Relaxed structures: MgSe/ZnSe on ZnSe0.75Te0.25(001)

Each layer is strained to the substrate's lattice, and an alloy is one quasirandom cell.

Bulk MgSe, strained in its (001) plane (MgSe), relaxed in r2SCAN+rVV10:
{"group": "I-4m2", "cell": {"a": 4.071, "c": 6.154}, "sites": [["Mg", "2d", 0, 0.5, 0.75], ["Se", "2b", 0, 0, 0.5]]}

Bulk ZnSe, strained in its (001) plane (ZnSe), relaxed in r2SCAN+rVV10:
{"group": "I-4m2", "cell": {"a": 4.071, "c": 5.51}, "sites": [["Se", "2d", 0, 0.5, 0.75], ["Zn", "2a", 0, 0, 0]]}

A superlattice of the two layers (6 Mg, 12 Se and 6 Zn atoms), relaxed in r2SCAN:
24
Lattice="4.0708 0 0 0 4.0708 0 0 0 34.9927" pbc="T T T"
Mg 0 0 0.837
Se 2.035 0 2.366
Mg 2.035 2.035 3.897
Se 0 2.035 5.429
Mg 0 0 6.961
Se 2.035 0 8.495
Mg 2.035 2.035 10.028
Se 0 2.035 11.563
Mg 0 0 13.098
Se 2.035 0 14.633
Mg 2.035 2.035 16.168
Se 0 2.035 17.701
Zn 0 0 19.088
Se 2.035 0 20.472
Zn 2.035 2.035 21.858
Se 0 2.035 23.241
Zn 0 0 24.623
Se 2.035 0 26.004
Zn 2.035 2.035 27.385
Se 0 2.035 28.768
Zn 0 0 30.15
Se 2.035 0 31.53
Zn 2.036 2.035 32.913
Se 0 2.035 34.298
